Relaxed point defects in LaY3O6 (Ia-3)

Each is one defect in a periodic cell, named by the atoms that it adds and removes. Nearby atoms may have rearranged, and its site needn't be the most stable one. Unless it was free, the lattice is the bulk crystal's, which may come from another functional.

One interstitial Br atom (BrLa8O48Y24, charge -1), loosely relaxed in r2SCAN:
81
Lattice="0 0 -10.8015 0 10.8015 0 10.8015 0 0" pbc="T T T"
La 5.314 5.432 -10.78
Y 8.102 7.686 -10.795
La 5.439 10.764 -10.761
O 6.842 3.852 -9.815
O 3.826 1.412 -9.685
O 9.126 6.004 -9.728
O 1.619 6.878 -9.695
O 9.311 9.255 -9.734
O 9.684 1.578 -9.426
O 1.125 3.826 -9.424
O 4.313 9.224 -9.359
O 1.548 9.808 -9.369
O 6.848 1.09 -9.227
O 3.95 4.247 -9.222
O 6.481 6.879 -9.249
Y 5.368 2.651 -8.471
Y 0.27 8.285 -8.458
Y 7.771 5.12 -8.302
Y 3.018 0.048 -8.083
Y 2.37 5.413 -8.119
Y 8.519 10.789 -8.1
Y 0.02 2.698 -7.825
Y 5.412 8.103 -7.687
Br 8.965 7.232 -7.212
O 10.238 9.75 -7.117
O 1.459 1.206 -6.957
O 9.361 4.169 -7.036
O 3.941 6.529 -7.037
O 6.516 3.792 -6.889
O 1.226 7.033 -6.851
O 6.949 9.734 -6.878
O 4.268 1.622 -6.827
O 9.172 1.459 -6.528
O 1.551 4.036 -6.533
O 3.827 9.425 -6.516
O 6.441 7.116 -5.962
La 5.272 5.321 -5.452
La 10.711 5.491 -5.492
La 5.419 0.085 -5.427
Y 2.678 2.431 -5.411
Y 8.082 3.029 -5.417
Y 2.697 7.822 -5.388
La 10.754 0.119 -5.331
Y 7.896 8.452 -5.103
O 1.569 9.418 -4.278
O 6.982 1.452 -4.25
O 3.759 3.968 -4.21
O 9.163 6.845 -4.167
O 1.185 1.639 -3.971
O 9.667 3.85 -4.04
O 1.358 6.53 -3.851
O 4.191 6.959 -3.945
O 3.997 1.151 -3.826
O 6.78 4.277 -3.833
O 6.378 9.375 -3.839
O 9.321 9.693 -3.784
Y 5.384 2.723 -2.989
Y 10.784 8.117 -3.029
Y 2.411 0.015 -2.724
Y 7.73 0.034 -2.651
Y 2.969 5.411 -2.727
Y 8.375 5.382 -2.7
Y 10.791 2.725 -2.435
Y 5.342 8.085 -2.374
O 9.375 1.139 -1.623
O 1.435 4.208 -1.643
O 6.773 6.514 -1.576
O 3.982 9.691 -1.57
O 9.674 7.026 -1.46
O 1.145 9.221 -1.45
O 6.514 1.573 -1.415
O 4.253 3.828 -1.4
O 1.57 1.399 -1.152
O 9.245 3.948 -1.202
O 3.774 6.827 -1.137
O 6.973 9.357 -1.085
Y 8.118 2.376 -0.055
La 0.08 5.447 -0.128
La 10.771 10.784 -0.08
Y 2.681 2.984 -0.018
Y 2.745 8.472 -0.034

One interstitial Br atom (BrLa8O48Y24, charge +1), loosely relaxed in r2SCAN:
81
Lattice="0 0 -10.8015 0 10.8015 0 10.8015 0 0" pbc="T T T"
Y 2.671 2.999 -10.79
O 3.892 1.45 -9.707
O 6.957 3.985 -9.672
O 1.589 6.763 -9.708
O 9.154 9.367 -9.643
O 1.246 9.39 -9.45
O 9.58 1.638 -9.448
O 1.104 3.821 -9.38
O 6.514 6.953 -9.385
O 4.311 9.2 -9.418
O 6.753 1.107 -9.227
O 3.969 4.276 -9.222
O 9.345 6.474 -9.241
Y 5.431 2.758 -8.432
Y 10.665 7.984 -8.371
Br 1.017 -0.001 -8.106
Y 3.585 0.004 -8.101
Y 8.345 -0.001 -8.103
Y 2.377 5.401 -8.102
Y 7.751 5.401 -8.102
Y 10.671 2.817 -7.833
Y 5.432 8.046 -7.771
O 9.346 4.327 -6.964
O 3.967 6.531 -6.982
O 6.752 9.697 -6.976
O 1.257 1.407 -6.757
O 4.317 1.602 -6.782
O 6.517 3.847 -6.819
O 1.102 6.982 -6.824
O 9.578 9.164 -6.757
O 9.156 1.437 -6.564
O 1.585 4.036 -6.497
O 6.958 6.817 -6.532
O 3.894 9.357 -6.494
Y 8.072 3.034 -5.39
La 0.009 5.399 -5.374
La 5.367 5.408 -5.395
Y 2.672 7.805 -5.414
Y 8.066 8.376 -5.377
La 10.65 0.037 -5.269
Y 2.699 2.44 -5.325
La 5.417 10.787 -5.292
O 6.989 1.425 -4.263
O 9.205 6.81 -4.261
O 1.536 9.424 -4.326
O 3.815 4.001 -4.246
O 9.661 3.809 -3.985
O 4.25 6.992 -3.994
O 6.523 9.212 -3.954
O 1.125 1.585 -3.932
O 3.971 1.159 -3.787
O 6.803 4.283 -3.823
O 1.42 6.543 -3.814
O 9.347 9.653 -3.76
Y 5.391 2.732 -3.002
Y 10.79 8.08 -3.024
Y 2.362 0 -2.701
Y 7.764 0.002 -2.701
Y 2.997 5.402 -2.7
Y 8.397 5.4 -2.701
Y 10.788 2.721 -2.381
Y 5.39 8.07 -2.402
O 9.346 1.151 -1.64
O 1.419 4.256 -1.59
O 6.803 6.518 -1.58
O 3.972 9.645 -1.616
O 1.123 9.219 -1.473
O 6.518 1.59 -1.446
O 4.249 3.808 -1.41
O 9.661 6.993 -1.419
O 3.815 6.807 -1.156
O 1.536 1.38 -1.08
O 9.206 3.994 -1.141
O 6.988 9.377 -1.139
La 5.413 0.015 -0.105
Y 2.695 8.367 -0.078
La 10.651 10.765 -0.135
Y 8.066 2.428 -0.026
La 0.012 5.402 -0.029
La 5.366 5.393 -0.011
Y 8.071 7.766 -0.011

One interstitial Br atom (BrLa8O48Y24, atomic moments summing to 0.8 μB), loosely relaxed in r2SCAN:
81
Lattice="0 0 -10.8015 0 10.8015 0 10.8015 0 0" pbc="T T T"
La 5.28 5.458 -10.791
Y 8.094 7.737 -10.8
Y 2.705 8.441 -10.799
La 5.413 10.769 -10.8
O 6.804 3.823 -9.947
O 3.799 1.389 -9.694
O 1.599 6.858 -9.677
O 9.224 9.33 -9.657
O 1.13 3.829 -9.451
O 9.44 6.364 -9.458
O 9.674 1.592 -9.415
O 4.299 9.199 -9.368
O 6.83 1.1 -9.254
O 6.539 6.834 -9.314
O 3.937 4.24 -9.23
O 1.411 9.684 -9.226
Y 5.351 2.648 -8.495
Y 7.964 4.915 -8.534
Y 10.786 8.105 -8.425
Y 8.457 0.021 -8.083
Y 2.357 5.408 -8.127
Y 3.007 10.785 -8.108
Y 0.082 2.666 -7.845
Y 5.419 8.131 -7.747
O 9.446 4.124 -7.106
O 3.974 6.532 -7.055
O 1.477 1.14 -6.975
O 6.617 3.85 -7.003
Br 8.393 6.947 -6.996
O 6.855 9.782 -6.946
O 4.279 1.623 -6.831
O 1.13 6.998 -6.843
O 9.818 9.424 -6.819
O 9.254 1.427 -6.516
O 1.569 4.015 -6.534
O 3.831 9.395 -6.542
O 6.379 7.379 -5.679
Y 8.125 3.017 -5.454
La 5.338 5.3 -5.515
La 10.703 5.479 -5.478
La 5.377 0.05 -5.405
La 0.056 0.061 -5.384
Y 2.693 2.424 -5.411
Y 2.7 7.791 -5.424
Y 8.121 8.717 -5.134
O 6.993 1.468 -4.298
O 3.834 3.988 -4.299
O 1.629 9.394 -4.26
O 9.219 6.948 -4.16
O 1.169 1.637 -3.975
O 9.652 3.869 -4.022
O 4.235 6.953 -4.007
O 6.806 4.307 -3.895
O 1.384 6.514 -3.868
O 3.988 1.174 -3.817
O 6.484 9.426 -3.836
O 9.434 9.794 -3.699
Y 5.407 2.738 -3.019
Y 0.027 8.122 -3.007
Y 3.007 5.403 -2.771
Y 2.414 0.021 -2.695
Y 8.377 5.446 -2.713
Y 7.752 0.076 -2.643
Y 10.795 2.723 -2.428
Y 5.377 8.097 -2.424
O 1.454 4.222 -1.671
O 9.39 1.169 -1.588
O 6.774 6.535 -1.571
O 3.988 9.672 -1.584
O 6.506 1.564 -1.45
O 4.26 3.837 -1.443
O 9.665 7.022 -1.44
O 1.151 9.227 -1.409
O 3.75 6.841 -1.18
O 1.555 1.4 -1.135
O 9.224 4.013 -1.133
O 6.992 9.377 -1.076
La 0.122 5.465 -0.151
Y 8.114 2.329 -0.094
Y 2.692 2.988 -0.045
La 10.782 10.776 -0.029
